Relaxed crystal structures

Fe3VO6 (C2), relaxed in r2SCAN+U:
{"group": "C2", "cell": {"a": 8.384, "b": 8.507, "c": 6.408, "beta": 107.47}, "sites": [["Fe", "2a", 0, 0, 0], ["Fe", "4c", 0.3172, 0.2578, 0.3263], ["Fe", "2b", 0, 0.1082, 0.5], ["Fe", "4c", 0.6639, 0.1362, 0.1799], ["V", "4c", 0.4145, 0.8824, 0.1912], ["O", "4c", 0.1758, 0.8647, 0.1437], ["O", "4c", 0.909, 0.1341, 0.1728], ["O", "4c", 0.1454, 0.3937, 0.1511], ["O", "4c", 0.4196, 0.123, 0.1645], ["O", "4c", 0.241, 0.1297, 0.507], ["O", "2b", 0, 0.8794, 0.5], ["O", "2b", 0, 0.3501, 0.5]]}

Fe5V3O12 (C2), relaxed in r2SCAN+U:
{"group": "C2", "cell": {"a": 8.378, "b": 8.488, "c": 6.415, "beta": 107.26}, "sites": [["Fe", "2a", 0, 0, 0], ["Fe", "4c", 0.3165, 0.2579, 0.3259], ["V", "2b", 0, 0.1105, 0.5], ["Fe", "4c", 0.6642, 0.1359, 0.179], ["V", "4c", 0.4137, 0.8815, 0.1903], ["O", "4c", 0.1759, 0.8646, 0.1453], ["O", "4c", 0.9069, 0.1346, 0.1701], ["O", "4c", 0.1452, 0.393, 0.1502], ["O", "4c", 0.4201, 0.1226, 0.1655], ["O", "4c", 0.2384, 0.1288, 0.5082], ["O", "2b", 0, 0.8801, 0.5], ["O", "2b", 0, 0.3455, 0.5]]}

Fe5V3O12 (R3), relaxed in r2SCAN+U:
{"group": "R3", "cell": {"a": 5.05, "c": 27.557}, "sites": [["V", "3a", 0, 0, 0.075], ["Fe", "3a", 0, 0, 0.1783], ["Fe", "3a", 0, 0, 0.3205], ["V", "3a", 0, 0, 0.4237], ["V", "3a", 0, 0, 0.5737], ["Fe", "3a", 0, 0, 0.6781], ["Fe", "3a", 0, 0, 0.8209], ["Fe", "3a", 0, 0, 0.9255], ["O", "9b", 0.693, -0.0037, 0.1234], ["O", "9b", 0.3069, 0.0048, 0.3745], ["O", "9b", 0.6956, -0.0016, 0.6236], ["O", "9b", 0.308, 0.0042, 0.8743]]}
